Relaxed structures from a DFT study of these cases:
- the Ag-H pair (Ag on Cu's site and interstitial H) in Cu (Fm-3m); 108-site supercell
- Ag on Cu's site in Cu (Fm-3m); 108-site supercell
- interstitial H in Cu (Fm-3m); 108-site supercell

They can include metastable forms, forms that only their symmetry keeps from distorting, and reference structures, such as a clean host or a free molecule. Many lattices were held, and may come from another functional. Learned potentials proposed many of the starting structures, and made any amorphous part.

A supercell with H in place of Cu (107 Cu and 1 H atoms), relaxed in r2SCAN:
108
Lattice="0 0 10.7158 10.7158 0 0 0 10.7158 0" pbc="T T T"
Cu 0.002 0 0
Cu 3.569 0 0
H 7.144 0 0
Cu 1.786 1.785 0
Cu 5.38 1.764 0
Cu 8.908 1.764 0
Cu 3.576 3.568 0
Cu 7.144 3.574 0
Cu 10.712 3.568 0
Cu 1.786 5.358 0
Cu 5.359 5.358 0
Cu 8.929 5.358 0
Cu 3.576 7.148 0
Cu 7.144 7.141 0
Cu 10.712 7.148 0
Cu 1.786 8.93 0
Cu 5.38 8.952 0
Cu 8.908 8.952 0
Cu 1.786 0 1.785
Cu 5.38 0 1.764
Cu 8.908 0 1.764
Cu 3.582 1.78 1.78
Cu 7.144 1.764 1.764
Cu 10.705 1.78 1.78
Cu 1.786 3.568 1.783
Cu 5.364 3.562 1.78
Cu 8.923 3.562 1.78
Cu 3.576 5.358 1.783
Cu 7.144 5.358 1.785
Cu 10.712 5.358 1.783
Cu 1.786 7.148 1.783
Cu 5.364 7.154 1.78
Cu 8.923 7.154 1.78
Cu 3.582 8.936 1.78
Cu 10.705 8.936 1.78
Cu 7.144 8.952 1.764
Cu 3.576 0 3.568
Cu 7.144 0 3.574
Cu 10.712 0 3.568
Cu 1.786 1.783 3.568
Cu 5.364 1.78 3.562
Cu 8.923 1.78 3.562
Cu 3.575 3.569 3.569
Cu 7.144 3.568 3.568
Cu 10.713 3.569 3.569
Cu 1.786 5.358 3.57
Cu 5.361 5.358 3.568
Cu 8.927 5.358 3.568
Cu 3.575 7.147 3.569
Cu 7.144 7.148 3.568
Cu 10.713 7.147 3.569
Cu 1.786 8.932 3.568
Cu 5.364 8.936 3.562
Cu 8.923 8.936 3.562
Cu 1.786 0 5.358
Cu 5.359 0 5.358
Cu 8.929 0 5.358
Cu 3.576 1.783 5.358
Cu 7.144 1.785 5.358
Cu 10.712 1.783 5.358
Cu 1.786 3.57 5.358
Cu 5.361 3.568 5.358
Cu 8.927 3.568 5.358
Cu 3.573 5.358 5.358
Cu 7.144 5.358 5.358
Cu 10.714 5.358 5.358
Cu 1.786 7.145 5.358
Cu 5.361 7.148 5.358
Cu 8.927 7.148 5.358
Cu 3.576 8.932 5.358
Cu 7.144 8.93 5.358
Cu 10.712 8.932 5.358
Cu 3.576 0 7.148
Cu 7.144 0 7.141
Cu 10.712 0 7.148
Cu 1.786 1.783 7.148
Cu 3.575 3.569 7.147
Cu 7.144 3.568 7.148
Cu 10.713 3.569 7.147
Cu 1.786 5.358 7.145
Cu 5.361 5.358 7.148
Cu 8.927 5.358 7.148
Cu 3.575 7.147 7.147
Cu 7.144 7.148 7.148
Cu 10.713 7.147 7.147
Cu 1.786 8.932 7.148
Cu 5.364 1.78 7.154
Cu 8.923 1.78 7.154
Cu 5.364 8.936 7.154
Cu 8.923 8.936 7.154
Cu 1.786 0 8.93
Cu 3.582 1.78 8.936
Cu 10.705 1.78 8.936
Cu 1.786 3.568 8.932
Cu 5.364 3.562 8.936
Cu 8.923 3.562 8.936
Cu 3.576 5.358 8.932
Cu 7.144 5.358 8.93
Cu 10.712 5.358 8.932
Cu 1.786 7.148 8.932
Cu 5.364 7.154 8.936
Cu 8.923 7.154 8.936
Cu 3.582 8.936 8.936
Cu 10.705 8.936 8.936
Cu 5.38 0 8.952
Cu 8.908 0 8.952
Cu 7.144 1.764 8.952
Cu 7.144 8.952 8.952

A supercell with H in place of Cu (107 Cu and 1 H atoms), relaxed in r2SCAN:
108
Lattice="0 0 10.7158 10.7158 0 0 0 10.7158 0" pbc="T T T"
H 7.144 1.692 0
Cu 1.786 1.784 0
Cu 5.343 1.764 0
Cu 8.944 1.764 0
Cu -0.001 3.574 0
Cu 3.573 3.574 0
Cu 7.144 3.575 0
Cu 1.786 5.357 0
Cu 5.361 5.351 0
Cu 8.926 5.351 0
Cu 3.576 7.141 0
Cu 10.712 7.141 0
Cu 7.144 7.155 0
Cu 1.786 8.926 0
Cu 5.375 8.951 0
Cu 8.913 8.951 0
Cu 3.576 10.71 0
Cu 10.712 10.71 0
Cu 3.577 1.782 1.785
Cu 7.144 1.764 1.801
Cu 10.711 1.782 1.785
Cu 1.786 3.572 1.786
Cu 5.349 3.576 1.795
Cu 8.939 3.576 1.795
Cu 0 5.363 1.786
Cu 3.572 5.363 1.786
Cu 7.144 5.351 1.783
Cu 1.786 7.148 1.782
Cu 5.365 7.151 1.778
Cu 8.922 7.151 1.778
Cu 3.578 8.932 1.78
Cu 10.71 8.932 1.78
Cu 7.144 8.951 1.769
Cu 1.786 10.713 1.785
Cu 5.358 10.706 1.786
Cu 8.93 10.706 1.786
Cu 1.786 1.784 3.571
Cu 5.359 1.782 3.567
Cu 8.929 1.782 3.567
Cu 0.003 3.573 3.575
Cu 3.569 3.573 3.575
Cu 7.144 3.574 3.571
Cu 1.786 5.364 3.572
Cu 5.358 5.363 3.572
Cu 8.93 5.363 3.572
Cu 3.576 7.148 3.568
Cu 7.144 7.141 3.568
Cu 10.712 7.148 3.568
Cu 1.786 8.929 3.568
Cu 5.364 8.932 3.566
Cu 8.924 8.932 3.566
Cu 0.004 10.712 3.576
Cu 3.567 10.712 3.576
Cu 7.144 10.71 3.568
Cu -0.001 1.784 5.358
Cu 3.573 1.784 5.358
Cu 7.144 1.784 5.358
Cu 1.786 3.576 5.358
Cu 5.357 3.572 5.358
Cu 8.93 3.572 5.358
Cu 0 5.364 5.358
Cu 3.572 5.364 5.358
Cu 7.144 5.357 5.358
Cu 1.786 7.148 5.358
Cu 5.362 7.148 5.358
Cu 8.926 7.148 5.358
Cu 3.576 8.929 5.358
Cu 7.144 8.926 5.358
Cu 10.712 8.929 5.358
Cu 1.786 10.712 5.358
Cu 5.359 10.713 5.358
Cu 8.929 10.713 5.358
Cu 1.786 1.784 7.145
Cu 5.359 1.782 7.149
Cu 8.929 1.782 7.149
Cu 0.003 3.573 7.141
Cu 3.569 3.573 7.141
Cu 7.144 3.574 7.145
Cu 1.786 5.364 7.144
Cu 5.358 5.363 7.144
Cu 8.93 5.363 7.144
Cu 3.576 7.148 7.148
Cu 7.144 7.141 7.148
Cu 10.712 7.148 7.148
Cu 1.786 8.929 7.148
Cu 5.364 8.932 7.15
Cu 8.924 8.932 7.15
Cu 0.004 10.712 7.139
Cu 3.567 10.712 7.139
Cu 7.144 10.71 7.148
Cu 3.577 1.782 8.931
Cu 7.144 1.764 8.915
Cu 10.711 1.782 8.931
Cu 1.786 3.572 8.929
Cu 5.349 3.576 8.921
Cu 8.939 3.576 8.921
Cu 0 5.363 8.93
Cu 3.572 5.363 8.93
Cu 7.144 5.351 8.933
Cu 1.786 7.148 8.934
Cu 5.365 7.151 8.937
Cu 8.922 7.151 8.937
Cu 3.578 8.932 8.935
Cu 10.71 8.932 8.935
Cu 7.144 8.951 8.947
Cu 1.786 10.713 8.931
Cu 5.358 10.706 8.93
Cu 8.93 10.706 8.93

A supercell with H in place of Cu (107 Cu and 1 H atoms), relaxed in r2SCAN:
108
Lattice="0 0 10.7158 10.7158 0 0 0 10.7158 0" pbc="T T T"
Cu 0.003 3.577 0
Cu 3.578 3.566 0.001
Cu 1.789 5.354 0
Cu 0.002 7.141 0
Cu 3.567 7.141 0
Cu 8.916 8.944 0
H 6.46 0.684 0.684
Cu 3.566 1.787 1.787
Cu 7.158 1.774 1.774
Cu 10.71 1.782 1.782
Cu 1.783 3.573 1.785
Cu 5.357 3.578 1.787
Cu 8.926 3.565 1.781
Cu 3.571 5.361 1.785
Cu 7.146 5.357 1.786
Cu 10.712 5.359 1.786
Cu 1.785 7.148 1.786
Cu 5.362 7.15 1.782
Cu 8.928 7.15 1.782
Cu 3.579 8.934 1.781
Cu 7.151 8.929 1.778
Cu 10.71 8.932 1.782
Cu 1.786 10.713 1.786
Cu 5.37 10.701 1.774
Cu 8.931 10.709 1.778
Cu 0.003 0 3.577
Cu 3.578 0.001 3.566
Cu 1.783 1.785 3.573
Cu 5.357 1.787 3.578
Cu 8.926 1.781 3.565
Cu 3.572 3.572 3.572
Cu 7.143 3.566 3.566
Cu 10.714 3.571 3.571
Cu 1.785 5.359 3.573
Cu 5.359 5.361 3.573
Cu 8.93 5.359 3.571
Cu 3.573 7.146 3.571
Cu 7.144 7.141 3.577
Cu 10.714 7.146 3.572
Cu 1.785 8.93 3.571
Cu 5.363 8.934 3.565
Cu 8.927 8.933 3.569
Cu 7.149 10.71 3.582
Cu 1.789 0 5.354
Cu 3.571 1.785 5.361
Cu 7.146 1.786 5.357
Cu 10.712 1.786 5.359
Cu 1.785 3.573 5.359
Cu 5.359 3.573 5.361
Cu 8.93 3.571 5.359
Cu 3.571 5.359 5.359
Cu 7.144 5.354 5.354
Cu 10.715 5.359 5.359
Cu 1.785 7.145 5.359
Cu 5.358 7.148 5.359
Cu 8.929 7.146 5.36
Cu 3.573 8.93 5.359
Cu 7.145 8.929 5.362
Cu 10.713 8.93 5.36
Cu 5.358 10.713 5.357
Cu 8.931 10.714 5.362
Cu 0.002 0 7.141
Cu 3.567 0 7.141
Cu 1.785 1.786 7.148
Cu 3.573 3.571 7.146
Cu 7.144 3.577 7.141
Cu 10.714 3.572 7.146
Cu 1.785 5.359 7.145
Cu 5.358 5.359 7.148
Cu 8.929 5.36 7.146
Cu 3.572 7.146 7.146
Cu 7.144 7.141 7.141
Cu 10.712 7.148 7.148
Cu 1.784 8.93 7.146
Cu 5.362 1.782 7.15
Cu 8.928 1.782 7.15
Cu 5.361 8.932 7.15
Cu 8.925 8.935 7.152
Cu 7.146 10.714 7.152
Cu 8.916 0 8.944
Cu 3.579 1.781 8.934
Cu 7.151 1.778 8.929
Cu 10.71 1.782 8.932
Cu 1.785 3.571 8.93
Cu 5.363 3.565 8.934
Cu 8.927 3.569 8.933
Cu 3.573 5.359 8.93
Cu 7.145 5.362 8.929
Cu 10.713 5.36 8.93
Cu 1.784 7.146 8.93
Cu 5.361 7.15 8.932
Cu 8.925 7.152 8.935
Cu 3.575 8.933 8.933
Cu 7.144 8.944 8.944
Cu 10.707 8.935 8.935
Cu 1.782 10.714 8.929
Cu 5.366 10.709 8.929
Cu 1.786 1.786 10.713
Cu 5.37 1.774 10.701
Cu 8.931 1.778 10.709
Cu 7.149 3.582 10.71
Cu 5.358 5.357 10.713
Cu 8.931 5.362 10.714
Cu 7.146 7.152 10.714
Cu 1.782 8.929 10.714
Cu 5.366 8.929 10.709
Cu 3.562 10.71 10.71
Cu 10.707 10.714 10.714

A supercell with interstitial H (108 Cu and 1 H atoms), relaxed in r2SCAN:
109
Lattice="0 0 10.7158 10.7158 0 0 0 10.7158 0" pbc="T T T"
Cu 0 1.745 1.786
Cu 3.575 1.78 1.786
Cu 7.141 1.78 1.786
H 0 3.572 1.786
Cu 1.827 3.572 1.786
Cu 5.358 3.572 1.786
Cu 8.889 3.572 1.786
Cu 0 5.399 1.786
Cu 3.575 5.364 1.786
Cu 7.141 5.364 1.786
Cu 1.792 7.147 1.786
Cu 5.358 7.146 1.786
Cu 8.923 7.147 1.786
Cu 0 8.93 1.786
Cu 3.574 8.93 1.786
Cu 7.141 8.93 1.786
Cu 1.792 10.713 1.786
Cu 5.358 10.713 1.786
Cu 8.923 10.713 1.786
Cu 1.797 1.775 3.583
Cu 5.358 1.784 3.574
Cu 8.919 1.775 3.583
Cu 0 3.572 3.613
Cu 3.575 3.572 3.578
Cu 7.141 3.572 3.578
Cu 1.797 5.369 3.583
Cu 5.358 5.36 3.574
Cu 8.919 5.369 3.583
Cu 0 7.147 3.578
Cu 3.576 7.148 3.575
Cu 7.139 7.148 3.575
Cu 1.788 8.93 3.574
Cu 5.358 8.93 3.574
Cu 8.928 8.93 3.574
Cu 0 10.713 3.578
Cu 3.576 10.711 3.575
Cu 7.139 10.711 3.575
Cu 0 1.78 5.361
Cu 3.576 1.783 5.362
Cu 7.139 1.783 5.362
Cu 1.792 3.572 5.361
Cu 5.358 3.572 5.36
Cu 8.923 3.572 5.361
Cu 0 5.364 5.361
Cu 3.576 5.361 5.362
Cu 7.139 5.361 5.362
Cu 1.789 7.148 5.362
Cu 5.358 7.146 5.36
Cu 8.927 7.148 5.362
Cu 0 8.93 5.36
Cu 3.574 8.93 5.36
Cu 7.142 8.93 5.36
Cu 1.789 10.711 5.362
Cu 5.358 10.714 5.36
Cu 8.927 10.711 5.362
Cu 1.788 1.784 7.144
Cu 5.358 1.784 7.144
Cu 8.928 1.784 7.144
Cu 0 3.572 7.144
Cu 3.574 3.572 7.144
Cu 7.141 3.572 7.144
Cu 1.788 5.36 7.144
Cu 5.358 5.36 7.144
Cu 8.928 5.36 7.144
Cu 0 7.146 7.144
Cu 3.574 7.146 7.144
Cu 7.142 7.146 7.144
Cu 1.788 8.93 7.144
Cu 5.358 8.93 7.144
Cu 8.928 8.93 7.144
Cu 0 10.713 7.144
Cu 3.574 10.714 7.144
Cu 7.142 10.714 7.144
Cu 0 1.78 8.927
Cu 3.576 1.783 8.925
Cu 7.139 1.783 8.925
Cu 1.792 3.572 8.927
Cu 5.358 3.572 8.927
Cu 8.923 3.572 8.927
Cu 0 5.364 8.927
Cu 3.576 5.361 8.925
Cu 7.139 5.361 8.925
Cu 1.789 7.148 8.925
Cu 5.358 7.146 8.928
Cu 8.927 7.148 8.925
Cu 0 8.93 8.927
Cu 3.574 8.93 8.928
Cu 7.142 8.93 8.928
Cu 1.789 10.711 8.925
Cu 5.358 10.714 8.928
Cu 8.927 10.711 8.925
Cu 1.797 1.775 10.705
Cu 5.358 1.784 10.714
Cu 8.919 1.775 10.705
Cu 0 3.572 10.675
Cu 3.575 3.572 10.709
Cu 7.141 3.572 10.709
Cu 1.797 5.369 10.705
Cu 5.358 5.36 10.714
Cu 8.919 5.369 10.705
Cu 0 7.147 10.709
Cu 3.576 7.148 10.713
Cu 7.139 7.148 10.713
Cu 1.788 8.93 10.714
Cu 5.358 8.93 10.714
Cu 8.928 8.93 10.714
Cu 0 10.713 10.709
Cu 3.576 10.711 10.713
Cu 7.139 10.711 10.713

A supercell with interstitial H (108 Cu and 1 H atoms), relaxed in r2SCAN:
109
Lattice="0 0 10.7158 10.7158 0 0 0 10.7158 0" pbc="T T T"
H 9.823 2.679 0.893
Cu 0.052 1.734 1.838
Cu 3.573 1.783 1.789
Cu 7.127 1.779 1.793
Cu 1.803 3.579 1.793
Cu 5.356 3.575 1.789
Cu 8.877 3.624 1.838
Cu 0.007 5.375 1.793
Cu 3.577 5.364 1.789
Cu 7.13 5.372 1.788
Cu 1.792 7.149 1.789
Cu 5.355 7.147 1.788
Cu 8.927 7.145 1.789
Cu 0.003 8.928 1.789
Cu 3.575 8.927 1.788
Cu 7.138 8.925 1.789
Cu 1.8 10.702 1.788
Cu 5.353 10.71 1.789
Cu 8.923 10.699 1.793
Cu 1.8 1.784 3.586
Cu 5.353 1.783 3.578
Cu 8.923 1.779 3.589
Cu 0.007 3.579 3.589
Cu 3.577 3.575 3.578
Cu 7.13 3.574 3.586
Cu 1.79 5.362 3.576
Cu 5.354 5.363 3.577
Cu 8.928 5.372 3.586
Cu 0.003 7.149 3.578
Cu 3.574 7.146 3.576
Cu 7.139 7.148 3.577
Cu 1.791 8.926 3.577
Cu 5.356 8.928 3.576
Cu 8.927 8.925 3.578
Cu 0.002 10.702 3.586
Cu 3.576 10.71 3.577
Cu 7.14 10.712 3.576
Cu 0.003 1.783 5.359
Cu 3.575 1.784 5.361
Cu 7.138 1.783 5.363
Cu 1.792 3.575 5.363
Cu 5.355 3.574 5.361
Cu 8.927 3.575 5.359
Cu 0.003 5.364 5.363
Cu 3.574 5.362 5.36
Cu 7.139 5.363 5.362
Cu 1.79 7.146 5.36
Cu 5.356 7.146 5.36
Cu 8.928 7.147 5.361
Cu 0.002 8.927 5.361
Cu 3.574 8.928 5.36
Cu 7.14 8.928 5.36
Cu 1.791 10.71 5.362
Cu 5.356 10.712 5.36
Cu 8.927 10.71 5.363
Cu 1.792 1.783 7.139
Cu 5.355 1.784 7.141
Cu 8.927 1.783 7.142
Cu 0.003 3.575 7.142
Cu 3.575 3.574 7.141
Cu 7.138 3.575 7.139
Cu 1.791 5.363 7.14
Cu 5.356 5.362 7.142
Cu 8.927 5.364 7.139
Cu 0.002 7.147 7.141
Cu 3.574 7.146 7.142
Cu 7.14 7.146 7.142
Cu 1.79 8.928 7.142
Cu 5.356 8.928 7.142
Cu 8.928 8.927 7.141
Cu 0.003 10.71 7.139
Cu 3.574 10.712 7.142
Cu 7.139 10.71 7.14
Cu 0.007 1.779 8.913
Cu 3.577 1.783 8.924
Cu 7.13 1.784 8.916
Cu 1.8 3.574 8.916
Cu 5.353 3.575 8.924
Cu 8.923 3.579 8.913
Cu 0.002 5.372 8.916
Cu 3.576 5.363 8.925
Cu 7.14 5.362 8.926
Cu 1.791 7.148 8.925
Cu 5.356 7.146 8.926
Cu 8.927 7.149 8.924
Cu 0.003 8.925 8.924
Cu 3.574 8.928 8.926
Cu 7.139 8.926 8.925
Cu 1.79 10.712 8.926
Cu 5.354 10.71 8.925
Cu 8.928 10.702 8.916
Cu 8.877 1.734 10.663
Cu 1.803 1.779 10.709
Cu 5.356 1.783 10.713
Cu 0.052 3.624 10.663
Cu 3.573 3.575 10.713
Cu 7.127 3.579 10.709
Cu 1.8 5.372 10.714
Cu 5.353 5.364 10.713
Cu 8.923 5.375 10.709
Cu 0.003 7.145 10.713
Cu 3.575 7.147 10.714
Cu 7.138 7.149 10.713
Cu 1.792 8.925 10.713
Cu 5.355 8.927 10.714
Cu 8.927 8.928 10.713
Cu 0.007 10.699 10.709
Cu 3.577 10.71 10.713
Cu 7.13 10.702 10.714

A supercell with Ag in place of Cu and interstitial H (1 Ag, 107 Cu and 1 H atoms), relaxed in r2SCAN:
109
Lattice="0 0 10.7158 10.7158 0 0 0 10.7158 0" pbc="T T T"
Cu 1.786 1.788 0.001
Cu 1.786 5.358 0.001
Cu 5.355 5.358 0.001
Cu 8.932 5.358 0.001
Cu 1.786 8.927 0.001
Cu 1.786 0 1.786
Cu 5.295 0 1.826
Cu 8.993 0 1.826
Cu 0.01 1.796 1.793
Cu 3.562 1.796 1.793
Cu 7.144 1.849 1.826
Cu 1.786 3.577 1.79
Cu 5.348 3.582 1.793
Cu 8.94 3.582 1.793
Cu 0.005 5.358 1.79
Cu 3.567 5.358 1.79
Cu 7.144 5.358 1.786
Cu 1.786 7.139 1.79
Cu 5.348 7.134 1.793
Cu 8.94 7.134 1.793
Cu 0.01 8.92 1.793
Cu 3.562 8.92 1.793
Cu 7.144 8.867 1.826
H 7.144 0 1.969
Cu 0.013 0 3.589
Cu 3.559 0 3.589
Cu 1.786 1.792 3.575
Cu 5.341 1.803 3.598
Cu 8.947 1.803 3.598
Cu 0.007 3.579 3.576
Cu 3.565 3.579 3.576
Cu 7.144 3.585 3.589
Cu 1.786 5.358 3.573
Cu 5.352 5.358 3.575
Cu 8.935 5.358 3.575
Cu 0.007 7.137 3.576
Cu 3.565 7.137 3.576
Cu 7.144 7.131 3.589
Cu 1.786 8.924 3.575
Cu 5.341 8.913 3.598
Cu 8.947 8.913 3.598
Cu 7.144 0 3.659
Cu 1.786 0 5.354
Cu 5.344 0 5.372
Cu 8.944 0 5.372
Cu 0.01 1.794 5.36
Cu 3.562 1.794 5.36
Cu 7.144 1.8 5.372
Cu 1.786 3.578 5.356
Cu 5.349 3.582 5.36
Cu 8.938 3.582 5.36
Cu 0.006 5.358 5.356
Cu 3.566 5.358 5.356
Cu 7.144 5.358 5.354
Cu 1.786 7.138 5.356
Cu 5.349 7.133 5.36
Cu 8.938 7.133 5.36
Cu 0.01 8.921 5.36
Cu 3.562 8.921 5.36
Cu 7.144 8.916 5.372
Cu 0.024 0 7.128
Cu 3.548 0 7.128
Cu 7.144 0 7.145
Cu 1.786 1.794 7.138
Cu 5.344 1.8 7.132
Cu 8.944 1.8 7.132
Cu 0.008 3.58 7.139
Cu 3.564 3.58 7.139
Cu 7.144 3.596 7.128
Cu 1.786 5.358 7.139
Cu 5.35 5.358 7.138
Cu 8.937 5.358 7.138
Cu 0.008 7.136 7.139
Cu 3.564 7.136 7.139
Cu 7.144 7.12 7.128
Cu 1.786 8.922 7.138
Cu 5.344 8.916 7.132
Cu 8.944 8.916 7.132
Cu 1.786 0 8.931
Cu 5.295 0 8.868
Cu 8.993 0 8.868
Cu 0.019 1.798 8.919
Cu 3.553 1.798 8.919
Cu 7.144 1.849 8.868
Cu 1.786 3.579 8.925
Cu 5.346 3.59 8.919
Cu 8.942 3.59 8.919
Cu 0.008 5.358 8.925
Cu 3.564 5.358 8.925
Cu 7.144 5.358 8.931
Cu 1.786 7.136 8.925
Cu 5.346 7.125 8.919
Cu 8.942 7.125 8.919
Cu 0.019 8.918 8.919
Cu 3.553 8.918 8.919
Cu 7.144 8.867 8.868
Ag 7.144 0 10.639
Cu 3.574 0 10.711
Cu 10.713 0 10.711
Cu 5.305 1.839 10.702
Cu 8.983 1.839 10.702
Cu 0.017 3.589 10.715
Cu 3.555 3.589 10.715
Cu 7.144 3.57 10.711
Cu 0.017 7.127 10.715
Cu 3.555 7.127 10.715
Cu 7.144 7.146 10.711
Cu 5.305 8.877 10.702
Cu 8.983 8.877 10.702

A supercell with Ag in place of Cu and interstitial H (1 Ag, 107 Cu and 1 H atoms), relaxed in r2SCAN:
109
Lattice="0 0 10.7158 10.7158 0 0 0 10.7158 0" pbc="T T T"
Cu 5.311 1.833 -0.001
Cu 3.559 3.585 0
Cu 1.789 0.007 1.786
Cu 5.31 0.005 1.833
Cu 8.979 0.048 1.835
Cu 0.02 1.799 1.793
Cu 3.561 1.795 1.794
Cu 7.139 1.833 1.833
Cu 1.788 3.578 1.791
Cu 5.349 3.583 1.794
Cu 8.937 3.584 1.793
Cu 0.009 5.357 1.79
Cu 3.566 5.356 1.791
Cu 7.137 5.355 1.786
Cu 1.787 7.135 1.79
Cu 5.344 7.124 1.793
Cu 8.933 7.097 1.789
Cu 0.047 8.927 1.789
Cu 3.56 8.923 1.793
Cu 7.096 8.881 1.835
H 8.939 8.921 1.795
Cu 0.024 0.012 3.596
Cu 3.557 0.002 3.588
Cu 7.132 0.012 3.583
Cu 1.79 1.794 3.579
Cu 5.346 1.798 3.588
Cu 8.937 1.799 3.592
Cu 0.006 3.577 3.578
Cu 3.568 3.576 3.578
Cu 7.142 3.587 3.588
Cu 1.789 5.355 3.578
Cu 5.349 5.354 3.579
Cu 8.934 5.357 3.581
Cu 0.013 7.131 3.585
Cu 3.567 7.138 3.578
Cu 7.132 7.12 3.596
Cu 1.787 8.926 3.581
Cu 5.344 8.923 3.592
Cu 8.933 8.927 3.619
Cu 1.789 0.002 5.361
Cu 5.352 0.003 5.363
Cu 8.93 0.007 5.361
Cu 0.007 1.794 5.362
Cu 3.567 1.792 5.36
Cu 7.141 1.792 5.363
Cu 1.788 3.575 5.36
Cu 5.352 3.577 5.36
Cu 8.935 3.578 5.36
Cu 0.006 5.355 5.361
Cu 3.569 5.356 5.36
Cu 7.142 5.354 5.361
Cu 1.789 7.138 5.361
Cu 5.349 7.137 5.362
Cu 8.934 7.135 5.359
Cu 0.009 8.926 5.359
Cu 3.566 8.925 5.36
Cu 7.137 8.93 5.361
Cu 0.016 0.002 7.129
Cu 3.559 0 7.13
Cu 7.142 0.002 7.147
Cu 1.788 1.792 7.139
Cu 5.35 1.794 7.134
Cu 8.938 1.795 7.132
Cu 0.006 3.576 7.14
Cu 3.568 3.575 7.14
Cu 7.144 3.585 7.13
Cu 1.788 5.356 7.141
Cu 5.352 5.355 7.139
Cu 8.935 5.356 7.138
Cu 0.006 7.138 7.139
Cu 3.568 7.138 7.14
Cu 7.142 7.128 7.129
Cu 1.788 8.925 7.138
Cu 5.349 8.922 7.132
Cu 8.937 8.923 7.132
Cu 1.791 0.003 8.924
Cu 5.311 0.001 8.882
Cu 8.977 0.005 8.882
Cu 0.016 1.798 8.918
Cu 3.562 1.794 8.921
Cu 7.143 1.833 8.882
Cu 1.788 3.577 8.924
Cu 5.35 3.582 8.921
Cu 8.938 3.583 8.921
Cu 0.007 5.354 8.921
Cu 3.567 5.355 8.924
Cu 7.141 5.352 8.924
Cu 1.79 7.137 8.921
Cu 5.346 7.128 8.918
Cu 8.937 7.124 8.916
Cu 0.02 8.923 8.916
Cu 3.561 8.922 8.921
Cu 7.139 8.883 8.882
Cu 0.011 0.012 10.704
Cu 3.575 0.002 10.714
Ag 7.14 0.004 10.712
Cu 1.791 1.792 10.713
Cu 8.977 1.833 10.711
Cu 0.016 3.587 10.714
Cu 7.142 3.569 10.714
Cu 1.789 5.354 10.714
Cu 5.352 5.352 10.713
Cu 8.93 5.355 10.709
Cu 0.024 7.12 10.704
Cu 3.557 7.128 10.714
Cu 7.132 7.133 10.704
Cu 1.789 8.93 10.709
Cu 5.31 8.883 10.711
Cu 8.979 8.881 10.668

A supercell with Ag in place of Cu and interstitial H (1 Ag, 107 Cu and 1 H atoms), relaxed in r2SCAN:
109
Lattice="0 0 10.7158 10.7158 0 0 0 10.7158 0" pbc="T T T"
Cu 3.574 0 0.041
Ag 7.149 0 0.007
Cu 10.71 0 0.007
Cu 1.775 1.797 0.01
Cu 5.325 1.841 0.011
Cu 8.976 1.835 0.003
Cu 0.011 3.591 0.003
Cu 3.559 3.587 0.005
Cu 7.149 3.575 0.003
Cu 1.787 5.358 0.002
Cu 5.359 5.358 0.002
Cu 8.933 5.358 0.002
Cu 0.011 7.125 0.003
Cu 3.559 7.129 0.005
Cu 7.149 7.141 0.003
Cu 1.775 8.919 0.01
Cu 5.325 8.875 0.011
Cu 8.976 8.881 0.003
Cu 1.78 0 1.79
Cu 5.318 0 1.836
Cu 8.977 0 1.835
Cu 0.009 1.797 1.798
Cu 3.56 1.799 1.796
Cu 7.148 1.835 1.834
Cu 1.785 3.58 1.794
Cu 5.354 3.588 1.797
Cu 8.939 3.587 1.796
Cu 0.006 5.358 1.793
Cu 3.568 5.358 1.792
Cu 7.147 5.358 1.789
Cu 1.785 7.136 1.794
Cu 5.354 7.128 1.797
Cu 8.939 7.129 1.796
Cu 0.009 8.919 1.798
Cu 3.56 8.917 1.796
Cu 7.148 8.881 1.834
Cu 0.013 0 3.586
Cu 3.557 0 3.586
Cu 7.146 0 3.568
Cu 1.785 1.792 3.577
Cu 5.352 1.795 3.583
Cu 8.938 1.796 3.583
Cu 0.003 3.578 3.577
Cu 3.568 3.577 3.577
Cu 7.145 3.589 3.585
Cu 1.786 5.358 3.577
Cu 5.353 5.358 3.577
Cu 8.935 5.358 3.577
Cu 0.003 7.138 3.577
Cu 3.568 7.138 3.577
Cu 7.145 7.127 3.585
Cu 1.785 8.924 3.577
Cu 5.352 8.92 3.583
Cu 8.938 8.92 3.583
Cu 1.779 0 5.356
Cu 5.364 0 5.354
Cu 8.931 0 5.352
Cu -0.001 1.794 5.354
Cu 3.567 1.796 5.356
Cu 7.148 1.791 5.351
Cu 1.782 3.579 5.356
Cu 5.355 3.581 5.354
Cu 8.933 3.579 5.356
Cu 0.001 5.358 5.358
Cu 3.567 5.358 5.358
Cu 7.143 5.358 5.357
Cu 1.782 7.137 5.356
Cu 5.355 7.135 5.354
Cu 8.933 7.137 5.356
Cu -0.001 8.922 5.354
Cu 3.567 8.92 5.356
Cu 7.148 8.925 5.351
Cu 0.007 0 7.122
Cu 3.56 0 7.093
Cu 7.15 0 7.134
Cu 1.774 1.799 7.13
Cu 5.362 1.804 7.12
Cu 8.936 1.796 7.129
Cu 3.567 3.577 7.135
Cu 7.146 3.589 7.128
Cu 10.714 3.58 7.138
Cu 1.783 5.358 7.141
Cu 5.353 5.358 7.139
Cu 8.932 5.358 7.139
Cu 3.567 7.138 7.135
Cu 7.146 7.127 7.128
Cu 10.714 7.136 7.138
Cu 1.774 8.917 7.13
Cu 5.362 8.911 7.12
Cu 8.936 8.92 7.129
Cu 1.739 0 8.929
H 3.568 0 8.936
Cu 5.362 0 8.874
Cu 8.975 0 8.884
Cu 0.006 1.801 8.922
Cu 3.562 1.831 8.923
Cu 7.147 1.834 8.885
Cu 1.78 3.578 8.926
Cu 5.357 3.585 8.923
Cu 8.936 3.586 8.923
Cu 0.002 5.358 8.926
Cu 3.568 5.358 8.926
Cu 7.145 5.358 8.929
Cu 1.78 7.137 8.926
Cu 5.357 7.131 8.923
Cu 8.936 7.13 8.923
Cu 0.006 8.915 8.922
Cu 3.562 8.885 8.923
Cu 7.147 8.881 8.885
